Relaxed structures from a DFT study of an ordered monolayer of the sulfonic acid C18H38O3S (R-SO3H → RSO3* + H*, R = octadecyl, H* on a surface anion) on bare monoclinic HfO2(-111)

They can include metastable forms, forms that only their symmetry keeps from distorting, and reference structures, such as a clean host or a free molecule. Many lattices were held, and may come from another functional. Learned potentials proposed many of the starting structures, and made any amorphous part.

A slab (36 C, 76 H, 12 Hf, 30 O and 2 S atoms), relaxed in rev-vdW-DF2 with the first 12 atoms held:
156
Lattice="6.2653 3.6776 0 -5.6051 3.6776 0 0 0 54" pbc="T T F"
O -3.946 3.174 1
O 4.985 4.093 1.448
O -1.22 4.177 1.553
Hf -2.428 2.306 1.904
O 2.559 4.306 1.949
O 1.771 1.988 2.136
Hf 3.791 2.556 2.16
Hf 0.645 3.773 2.445
Hf -5.026 3.994 2.425
O 0.221 5.776 2.943
O -0.571 2.208 3.154
O -3.358 3.061 3.492
O 3.723 2.878 4.127
O 1.029 3.832 4.507
O 0.243 0.276 4.736
Hf -0.122 5.705 5.049
Hf -0.28 2.248 5.3
O -1.382 4.1 5.267
O -2.227 1.675 5.506
Hf -3.337 3.483 5.486
Hf 2.786 3.786 5.743
O 1.8 1.811 6.082
O 1.621 5.601 6.264
O 4.513 2.939 6.602
O -0.3 2.581 7.345
O -3.015 3.432 7.683
O 2.484 3.738 7.847
Hf 1.441 1.678 8.179
O -5.398 3.779 8.51
O -0.001 5.078 8.501
Hf 1.935 5.644 8.459
Hf 4.469 3.163 8.631
Hf -1.243 3.561 8.931
O -2.386 5.347 9.184
O -2.298 1.523 9.405
O 0.553 2.721 9.73
H 3.917 5.172 10.396
H 0.634 2.357 10.64
O 1.666 5.689 10.604
O 5.056 3.028 10.846
O -1.588 3.658 10.977
O 0.824 0.649 11.352
S 0.85 6.699 11.377
S -1.535 3.209 12.421
O -2.34 1.999 12.565
H -3.341 4.63 12.774
O -0.16 3.123 12.895
H -1.793 5.471 12.881
H 0.368 5.167 13.119
C 0.83 6.165 13.086
C -2.339 4.578 13.223
H 1.903 6.042 13.311
H 4.7 3.665 13.617
H -0.06 0.865 13.668
C 5.754 3.571 13.924
C -2.399 4.488 14.74
H 1.474 2.101 14.807
H 3.005 2.953 14.902
H -2.928 3.568 15.049
H -1.381 4.42 15.165
C 2.479 2.049 15.265
C 5.815 3.413 15.45
H -0.566 1.869 15.745
H 4.136 4.751 15.668
H -5.006 3.324 15.791
H -0.3 6.167 15.78
C -1.109 0.968 16.089
H 0.674 3.476 16.738
C 2.355 2.12 16.781
H 2.241 4.275 16.839
H 1.792 1.244 17.156
H 3.359 2.053 17.246
C 1.667 3.41 17.223
C -1.204 0.996 17.616
H -2.875 2.37 17.631
H -1.303 3.154 17.745
H 4.498 3.794 17.979
H -0.194 0.912 18.062
C -1.879 2.282 18.11
H -0.169 4.918 18.627
C 1.498 3.545 18.732
H 1.402 5.706 18.749
H 0.916 2.687 19.119
C 0.814 4.85 19.133
H 2.488 3.478 19.224
H -3.718 3.77 19.549
C -2.048 2.395 19.627
H -2.148 4.557 19.678
H 3.635 5.209 20.002
H -1.059 2.322 20.118
C -2.734 3.697 20.053
H 4.551 2.685 20.523
C 0.62 4.999 20.639
H 0.512 7.159 20.656
H 0.037 4.139 21.021
C -0.074 6.3 21.035
H 1.604 4.937 21.144
H 0.996 1.532 21.453
H 2.563 2.326 21.588
C -2.934 3.84 21.563
H -3.519 2.982 21.942
C 1.977 1.467 21.965
H -1.952 3.777 22.072
H 3.645 4.122 22.431
C -0.278 6.443 22.541
H -1.058 1.249 22.563
C 4.627 4.063 22.941
H -0.858 5.58 22.918
H 0.704 6.384 23.051
H 0.085 2.977 23.361
C 1.768 1.617 23.473
H 1.648 3.78 23.491
H 1.184 0.757 23.851
C 1.067 2.918 23.871
H -2.858 5.235 23.987
H 2.74 5.559 24.345
C 4.425 4.205 24.449
H -1.963 2.687 24.468
C -2.541 1.825 24.85
H 3.846 3.342 24.826
H 5.408 4.146 24.956
H -0.824 4.42 25.284
C 0.863 3.066 25.38
H 0.738 5.227 25.4
H 0.284 2.203 25.758
C 0.162 4.364 25.784
H 1.846 3.007 25.887
H -4.422 3.325 26.255
C -2.737 1.972 26.358
H -2.859 4.131 26.362
H 2.951 4.787 26.741
C -3.435 3.272 26.755
H -1.752 1.914 26.861
H -1.72 5.864 27.21
C -0.029 4.514 27.295
H -0.159 6.676 27.303
H -0.605 3.652 27.681
C -0.727 5.813 27.699
H 0.958 4.459 27.796
H 0.286 1.097 28.149
H 1.842 1.916 28.205
C -3.624 3.44 28.264
C 1.279 1.069 28.637
H 2.067 6.261 28.663
H -2.638 3.395 28.765
H 2.971 3.62 29.181
C -0.899 5.97 29.211
H 4.528 4.47 29.253
C 3.986 3.581 29.611
H -1.451 5.098 29.605
H 0.096 5.935 29.693
C 1.117 1.274 30.142
H 0.604 2.224 30.366
H 0.528 0.461 30.596
H 2.095 1.296 30.648
H 3.886 3.667 30.705

A slab (36 C, 76 H, 12 Hf, 30 O and 2 S atoms), relaxed in rev-vdW-DF2 with the first 12 atoms held:
156
Lattice="6.2653 3.6776 0 -5.6051 3.6776 0 0 0 54" pbc="T T F"
O -3.946 3.174 1
O 4.985 4.093 1.448
O -1.22 4.177 1.553
Hf -2.428 2.306 1.904
O 2.559 4.306 1.949
O 1.771 1.988 2.136
Hf 3.791 2.556 2.16
Hf 0.645 3.773 2.445
Hf -5.026 3.994 2.425
O 0.221 5.776 2.943
O -0.571 2.208 3.154
O -3.358 3.061 3.492
O 3.729 2.882 4.132
O 1.029 3.852 4.507
O 0.228 0.257 4.738
Hf -0.124 5.706 5.062
O -1.386 4.096 5.247
Hf -0.286 2.246 5.274
O -2.23 1.672 5.525
Hf -3.335 3.485 5.486
Hf 2.782 3.772 5.754
O 1.777 1.813 6.014
O 1.637 5.597 6.296
O 4.494 2.916 6.634
O -0.285 2.575 7.316
O -3.023 3.599 7.682
O 2.394 3.618 7.85
Hf 1.405 1.695 8.125
O -5.396 3.754 8.493
Hf 1.956 5.605 8.456
O -0.046 5.039 8.585
Hf 4.501 3.251 8.664
O -2.29 1.529 9.041
Hf -1.263 3.426 8.951
O -2.471 5.39 9.451
O 0.489 2.606 9.751
H -2.568 5.313 10.425
H 0.499 2.104 10.605
O 1.713 5.681 10.613
O 5.101 3.048 10.863
O -1.712 3.536 10.999
O 0.891 0.632 11.364
S 0.901 6.681 11.387
S -1.539 3.216 12.482
O -0.123 3.155 12.824
H -3.285 4.716 12.808
H -1.707 5.533 12.832
O -2.34 2.067 12.852
C 0.875 6.177 13.105
C -2.266 4.667 13.218
H 0.409 5.181 13.151
H 1.949 6.052 13.327
H -0.023 0.893 13.625
H 4.747 3.679 13.644
C 5.809 3.604 13.925
C -2.301 4.638 14.738
H 1.513 2.163 14.798
H 2.998 3.098 14.815
H -2.791 3.709 15.084
C 2.531 2.184 15.228
H -1.276 4.624 15.151
C 5.915 3.507 15.455
H -0.571 1.966 15.665
H 4.177 4.766 15.685
H -4.894 3.479 15.768
H -0.147 6.252 15.835
C -1.051 1.054 16.068
C 2.446 2.305 16.743
H 0.662 3.522 16.732
H 2.162 4.446 16.712
H 1.958 1.406 17.166
H 3.464 2.327 17.177
C 1.681 3.557 17.164
C -1.088 1.144 17.597
H -2.868 2.374 17.648
H -1.365 3.291 17.631
H -0.058 1.157 18.003
H 4.699 3.918 18.02
C -1.843 2.395 18.069
H -0.197 4.962 18.644
H 1.304 5.886 18.616
C 1.588 3.743 18.674
H 1.106 2.856 19.127
H 2.608 3.78 19.103
C 0.822 5.001 19.075
C -1.933 2.568 19.588
H -3.722 3.789 19.575
H -2.223 4.715 19.553
H -2.415 1.678 20.036
H -0.913 2.603 20.018
C -2.702 3.826 20.006
H 6.048 3.661 20.539
H 4.547 2.735 20.561
C 0.729 5.194 20.586
H 0.25 4.306 21.04
H 1.75 5.232 21.013
C -0.038 6.45 20.992
H 1.013 1.569 21.492
H 2.513 2.494 21.47
C -2.804 4.024 21.521
C 2.031 1.608 21.925
H -3.286 3.139 21.977
H -1.786 4.064 21.954
H -1.079 1.425 22.466
H 3.685 4.178 22.484
C -0.134 6.636 22.505
C 4.704 4.214 22.916
H 0.887 6.672 22.934
H -0.613 5.746 22.955
C 1.928 1.807 23.439
H 0.141 3.032 23.412
H 1.643 3.955 23.396
C 1.16 3.067 23.846
H 1.445 0.921 23.894
H 2.946 1.845 23.873
H -1.939 2.866 24.39
C 4.606 4.398 24.429
H 2.823 5.623 24.405
C -2.424 1.979 24.839
H -0.64 0.754 24.861
H 4.123 3.51 24.878
H -0.727 4.484 25.343
H 0.776 5.404 25.329
C 1.057 3.257 25.361
H 0.572 2.369 25.809
H 2.075 3.289 25.794
C 0.292 4.515 25.776
H -4.305 3.396 26.315
H -2.8 4.311 26.303
C -2.527 2.166 26.353
H -1.509 2.198 26.786
C -3.29 3.428 26.755
H 3.252 4.958 26.801
C 0.192 4.701 27.291
H -1.588 5.935 27.271
H -0.082 6.849 27.259
H -0.296 3.815 27.74
H 1.21 4.732 27.724
C -0.57 5.962 27.705
H 0.434 1.188 28.192
H 1.941 2.096 28.184
C -3.402 3.631 28.267
C 1.442 1.225 28.645
H -3.897 2.753 28.722
H -2.388 3.663 28.71
H 3.147 3.725 29.237
H 4.67 4.638 29.235
C -0.671 6.146 29.22
C 4.178 3.734 29.628
H -1.162 5.26 29.661
H 0.347 6.167 29.651
C 1.318 1.443 30.152
H 0.765 2.369 30.382
H 0.784 0.608 30.635
H 2.309 1.52 30.626
H 4.117 3.836 30.723

A slab (36 C, 76 H, 12 Hf, 30 O and 2 S atoms), relaxed in rev-vdW-DF2 with the first 12 atoms held:
156
Lattice="6.2653 3.6776 0 -5.6051 3.6776 0 0 0 54" pbc="T T F"
O -3.946 3.174 1
O 4.985 4.093 1.448
O -1.22 4.177 1.553
Hf -2.428 2.306 1.904
O 2.559 4.306 1.949
O 1.771 1.988 2.136
Hf 3.791 2.556 2.16
Hf 0.645 3.773 2.445
Hf -5.026 3.994 2.425
O 0.221 5.776 2.943
O -0.571 2.208 3.154
O -3.358 3.061 3.492
O 3.734 2.901 4.136
O 1.037 3.86 4.508
O 0.224 0.256 4.744
Hf -0.128 5.706 5.065
O -1.396 4.097 5.2
Hf -0.287 2.257 5.263
Hf -3.336 3.492 5.482
O -2.221 1.672 5.552
Hf 2.793 3.766 5.775
O 1.765 1.823 6.005
O 1.637 5.596 6.305
O 4.472 2.852 6.659
O -0.241 2.695 7.292
O -3.02 3.645 7.641
O 2.384 3.627 7.89
Hf 1.405 1.717 8.113
Hf 1.978 5.642 8.431
O -5.394 3.781 8.471
Hf 4.51 3.276 8.716
O -2.233 1.579 8.838
O 0.026 5.07 8.755
Hf -1.256 3.456 8.911
O -2.456 5.327 9.397
O 0.414 2.547 9.795
H 2.88 1.71 10.346
H 0.365 1.995 10.607
O 2.104 5.863 10.621
O 4.622 3.367 10.823
O -1.958 3.206 11.005
O -3.984 4.493 11.39
S -3.387 3.161 11.453
S 4.75 3.192 12.331
H 2.503 3.944 12.354
H 2.644 2.198 12.54
O -0.262 5.58 12.659
O -0.871 0.684 12.914
C 3.05 3.153 12.887
C -3.425 2.604 13.136
H -2.633 1.848 13.196
H 1.831 5.85 13.237
H -3.792 4.591 13.84
C -3.173 3.732 14.127
H -2.112 4.029 14.062
H 0.882 2.567 14.419
C 2.943 3.274 14.405
H 1.037 4.31 14.455
H 3.513 4.148 14.762
H 3.423 2.398 14.875
C 1.485 3.385 14.858
H 0.684 6.272 15.377
H 0.142 0.667 15.468
C -3.54 3.359 15.572
H -3.126 2.368 15.839
C -5.041 3.413 15.888
H -3.024 4.079 16.232
H -0.701 2.688 16.387
C 1.348 3.364 16.378
H -0.519 4.443 16.444
H 1.776 2.423 16.777
C -0.099 3.499 16.841
H 1.957 4.178 16.816
H 4.481 2.728 17.311
H 4.698 4.479 17.351
C 0.95 7.044 17.394
C 5.083 3.531 17.777
H 1.333 6.094 17.816
H -4.728 4.166 17.888
H -2.324 2.823 18.367
C -0.26 3.467 18.36
H -2.114 4.575 18.412
H 0.148 2.515 18.753
C -1.708 3.626 18.816
H 0.359 4.265 18.813
H 2.783 2.905 19.257
C 4.859 3.527 19.292
H 3.009 4.654 19.297
C 3.399 3.704 19.712
H -0.359 6.257 19.714
H -0.795 0.65 19.751
H -3.959 2.985 20.303
C -1.889 3.613 20.332
H -3.737 4.735 20.341
H -1.495 2.663 20.743
C -3.346 3.786 20.758
H -1.273 4.413 20.785
H 1.128 3.072 21.214
C 3.201 3.697 21.23
H 1.351 4.822 21.251
H 3.594 2.748 21.644
C 1.745 3.873 21.665
H 3.818 4.497 21.684
H 0.647 6.834 22.233
H 0.211 1.229 22.27
C -3.546 3.781 22.272
H -3.157 2.833 22.691
C -5.005 3.958 22.69
H -2.933 4.583 22.728
H -0.517 3.24 23.174
C 1.556 3.867 23.183
H -0.295 4.99 23.206
H 1.95 2.918 23.597
C 0.101 4.042 23.621
H 2.173 4.667 23.633
C 0.396 0.277 24.204
H -1.453 1.399 24.2
H 4.591 3.327 24.167
C 5.202 4.129 24.622
H 1.447 6.684 24.623
H 1.009 1.078 24.659
H -2.156 3.408 25.135
C -0.085 4.039 25.14
H -1.937 5.158 25.166
H 0.313 3.092 25.554
C -1.539 4.211 25.581
H 0.533 4.841 25.586
H 2.932 3.49 26.094
C 4.998 4.128 26.137
H 3.144 5.241 26.122
H -0.658 1.255 26.591
H 5.392 3.182 26.557
C 3.537 4.297 26.55
H 2.019 1.636 27.118
H -3.791 3.562 27.093
C -1.725 4.208 27.099
H -1.323 3.264 27.516
C -3.181 4.372 27.536
H -1.115 5.016 27.548
H 1.261 3.644 27.991
H 1.454 5.393 28.006
C 3.316 4.301 28.063
H 3.712 3.362 28.495
C 1.846 4.46 28.452
H 3.91 5.115 28.522
H 0.349 1.79 29.104
H -5.445 3.701 29.089
C -3.367 4.373 29.055
C 0.778 0.847 29.482
H -2.953 3.436 29.47
H -2.762 5.188 29.494
C 1.607 4.474 29.961
H 0.536 4.585 30.199
H 1.957 3.539 30.428
H 2.144 5.306 30.443
H 0.673 0.85 30.579

A slab (18 C, 38 H, 12 Hf, 27 O and 1 S atoms), relaxed in rev-vdW-DF2 with the first 12 atoms held:
96
Lattice="6.2653 3.6776 0 -5.6051 3.6776 0 0 0 54" pbc="T T F"
O -3.946 3.174 1
O 4.985 4.093 1.448
O -1.22 4.177 1.553
Hf -2.428 2.306 1.904
O 2.559 4.306 1.949
O 1.771 1.988 2.136
Hf 3.791 2.556 2.16
Hf 0.645 3.773 2.445
Hf -5.026 3.994 2.425
O 0.221 5.776 2.943
O -0.571 2.208 3.154
O -3.358 3.061 3.492
O 3.732 2.907 4.135
O 1.036 3.849 4.504
O 0.232 0.268 4.738
Hf -0.129 5.707 5.065
O -1.396 4.102 5.206
Hf -0.279 2.254 5.268
Hf -3.345 3.499 5.48
O -2.216 1.679 5.567
Hf 2.785 3.777 5.772
O 1.778 1.828 6.055
O 1.627 5.592 6.29
O 4.481 2.878 6.654
O -0.221 2.736 7.286
O -3.031 3.569 7.608
O 2.423 3.68 7.899
Hf 1.485 1.722 8.194
O 0.202 0.153 8.432
Hf 1.981 5.683 8.452
Hf 4.467 3.233 8.7
O 0.049 5.092 8.709
Hf -1.266 3.489 8.795
O -2.279 1.624 9.123
O -2.382 5.29 9.314
O 0.372 2.591 9.84
H 0.381 2.011 10.64
O 1.825 6.057 10.617
O 5.11 3.238 10.83
S 0.836 6.781 11.481
H -0.2 4.116 11.626
O 0.7 0.703 11.952
H -1.45 5.043 12.486
H -1.616 2.073 12.613
C -0.446 4.594 12.59
C 0.576 5.694 12.873
H 1.575 5.286 13.094
C -1.597 2.548 13.614
H 0.52 2.976 13.645
H 3.554 3.674 13.647
H -2.553 3.099 13.715
C -0.431 3.536 13.696
H 0.267 6.343 13.707
H -0.53 0.941 14.57
C -1.499 1.463 14.688
H 2.531 1.566 14.656
H -0.45 4.032 14.687
C 3.622 4.126 14.658
H 2.665 4.657 14.82
H -0.9 6.163 15.579
H -1.461 1.937 15.689
C 2.594 2.013 15.668
C 3.745 3.021 15.708
H -4.107 3.128 15.668
H 1.636 2.548 15.819
H -1.932 4.04 16.562
H 3.797 3.479 16.716
C -4.044 3.579 16.678
C -2.887 4.579 16.71
H 1.111 4.693 16.697
H 0.606 0.441 16.829
H 3.298 5.603 17.568
H 0.093 2.575 17.737
H -2.824 5.03 17.721
C 1.184 5.152 17.704
C 2.347 6.147 17.722
H 0.233 5.697 17.857
H 2.266 3.507 18.603
H -3.844 2.924 18.73
C 0.155 3.047 18.738
C 1.312 4.047 18.754
H 5.307 4.181 18.786
H -0.801 3.587 18.877
H 1.235 1.417 19.667
C -0.876 0.957 19.794
C 0.279 1.959 19.805
H 1.381 4.507 19.759
H -1.318 5.734 19.81
H -1.83 1.494 19.963
H 0.89 6.673 20.663
H 0.342 2.434 20.803
C 5.538 3.522 20.834
C -1.22 6.196 20.807
H 3.425 3.01 21.037
H -1.074 5.385 21.538
H 5.615 3.974 21.84

A slab (18 C, 38 H, 12 Hf, 27 O and 1 S atoms), relaxed in rev-vdW-DF2 with the first 12 atoms held:
96
Lattice="6.2653 3.6776 0 -5.6051 3.6776 0 0 0 54" pbc="T T F"
O -3.946 3.174 1
O 4.985 4.093 1.448
O -1.22 4.177 1.553
Hf -2.428 2.306 1.904
O 2.559 4.306 1.949
O 1.771 1.988 2.136
Hf 3.791 2.556 2.16
Hf 0.645 3.773 2.445
Hf -5.026 3.994 2.425
O 0.221 5.776 2.943
O -0.571 2.208 3.154
O -3.358 3.061 3.492
O 3.731 2.903 4.136
O 1.036 3.846 4.505
O 0.234 0.271 4.737
Hf -0.127 5.709 5.065
O -1.391 4.104 5.216
Hf -0.278 2.253 5.272
Hf -3.343 3.502 5.478
O -2.217 1.68 5.558
Hf 2.788 3.777 5.771
O 1.781 1.828 6.062
O 1.631 5.594 6.282
O 4.49 2.894 6.652
O -0.238 2.7 7.298
O -3.026 3.57 7.606
O 2.424 3.681 7.899
Hf 1.483 1.718 8.201
Hf 1.995 5.681 8.437
O 0.217 0.146 8.456
Hf 4.478 3.245 8.701
O 0.043 5.092 8.673
Hf -1.265 3.502 8.803
O -2.27 1.626 9.119
O -2.384 5.301 9.317
O 0.368 2.583 9.847
H 0.726 3.131 10.576
O 1.803 5.835 10.615
O 5.156 3.187 10.821
S 0.56 5.972 11.456
H 1.15 1.121 11.616
O 0.033 4.672 11.856
H -3.169 3.896 12.435
H 2.541 3.202 12.588
C -4.179 4.322 12.571
C 1.098 6.875 12.893
H 5.767 3.586 13.324
H 3.532 2.181 13.636
C 2.561 2.711 13.581
H 3.693 5.241 13.645
H 1.519 6.128 13.58
C 1.424 1.695 13.685
H 0.456 2.23 13.665
H 1.501 4.293 14.591
H 1.482 1.194 14.672
H -1.572 3.678 14.658
C 2.474 3.772 14.68
C 3.615 4.789 14.656
H 4.572 4.259 14.824
H -3.739 2.748 15.577
C -2.778 2.215 15.707
C -1.628 3.222 15.667
H 2.454 3.276 15.671
H -0.53 5.777 15.671
H -0.669 2.687 15.808
H -2.703 4.864 16.581
H -0.135 0.534 16.706
C -1.746 4.326 16.718
C -0.59 5.327 16.682
H 3.436 5.432 16.714
H 0.366 4.789 16.831
H 3.939 3.303 17.571
C 6.053 3.751 17.712
H -1.799 3.868 17.726
C -0.715 6.436 17.727
H 0.874 2.652 17.753
H -4.867 3.206 17.867
H -1.299 1.714 18.612
H -0.793 5.98 18.734
C -0.344 1.176 18.764
C 0.811 2.178 18.752
H 1.923 4.717 18.805
H 1.767 1.64 18.894
H -0.275 3.805 19.681
H -0.415 0.714 19.768
H -3.323 3.162 19.823
C 0.682 3.264 19.821
C 1.837 4.266 19.814
H 2.789 3.73 19.987
H 0.73 5.909 20.674
C -3.425 2.706 20.822
H 0.617 2.788 20.819
C 1.686 5.381 20.849
H -2.467 2.214 21.058
H -3.574 3.521 21.548
H 1.606 4.933 21.857

A slab (18 C, 38 H, 12 Hf, 27 O and 1 S atoms), relaxed in rev-vdW-DF2 with the first 12 atoms held:
96
Lattice="6.2653 3.6776 0 -5.6051 3.6776 0 0 0 54" pbc="T T F"
O -3.946 3.174 1
O 4.985 4.093 1.448
O -1.22 4.177 1.553
Hf -2.428 2.306 1.904
O 2.559 4.306 1.949
O 1.771 1.988 2.136
Hf 3.791 2.556 2.16
Hf 0.645 3.773 2.445
Hf -5.026 3.994 2.425
O 0.221 5.776 2.943
O -0.571 2.208 3.154
O -3.358 3.061 3.492
O 3.734 2.914 4.133
O 1.037 3.851 4.503
O 0.231 0.272 4.737
Hf -0.128 5.708 5.061
O -1.397 4.103 5.187
Hf -0.279 2.259 5.271
Hf -3.344 3.508 5.478
O -2.211 1.682 5.582
Hf 2.785 3.777 5.77
O 1.775 1.835 6.054
O 1.63 5.598 6.281
O 4.469 2.855 6.651
O -0.207 2.781 7.287
O -3.019 3.591 7.604
O 2.427 3.692 7.898
Hf 1.488 1.736 8.194
O 0.186 0.178 8.35
Hf 1.992 5.703 8.427
Hf 4.477 3.251 8.692
O 0.076 5.107 8.75
Hf -1.259 3.508 8.8
O -2.268 1.633 9.107
O -2.374 5.304 9.313
O 0.367 2.593 9.861
O 1.925 6.303 10.523
H 0.338 2.032 10.669
O 5.137 3.236 10.813
S 0.862 6.783 11.469
H 2.134 4.106 11.772
O 0.603 0.661 12.127
H -0.189 4.877 12.32
C 0.693 5.446 12.659
H 2.893 1.954 12.77
C 1.921 4.543 12.762
H 2.813 5.129 13.049
H 0.711 2.917 13.518
H 0.443 5.936 13.613
H -2.012 3.382 13.721
C 2.771 2.365 13.79
C 1.665 3.418 13.768
H 3.732 2.843 14.06
H -4.138 4.49 14.513
H -1.292 1.098 14.735
C -2.115 3.777 14.753
H 1.536 3.846 14.782
C -3.145 4.905 14.763
H -1.119 4.176 15.029
H 2.806 5.892 15.413
C -2.477 2.635 15.702
C -1.437 1.516 15.752
H 2.378 1.634 15.79
H 0.046 6.201 15.803
H -0.456 1.939 16.044
H 3.476 3.642 16.43
H -2.619 3.044 16.723
C 4.453 4.073 16.723
C -0.11 6.637 16.811
H 0.727 3.988 16.861
H 0.867 7.068 17.104
H -1.463 5.086 17.486
H 4.298 4.506 17.732
C -0.489 5.52 17.784
H 1.426 1.775 17.905
C 0.558 4.41 17.872
H 1.528 4.842 18.183
H -0.785 2.833 18.498
C 0.174 3.278 18.825
H -0.649 5.952 18.792
C 1.237 2.184 18.917
H -3.48 3.235 18.917
H 2.195 2.632 19.245
H -0.094 0.593 19.533
H -0.013 3.694 19.834
C 0.864 1.04 19.859
C -3.672 3.628 19.935
H 3.516 4.664 19.912
H -2.716 4.075 20.269
H 1.274 5.696 20.515
H 0.681 1.445 20.873
C 3.309 5.07 20.916
C 2.224 6.143 20.857
H -2.01 1.804 21.303
H 3.02 4.226 21.562
H -4.237 2.855 21.873
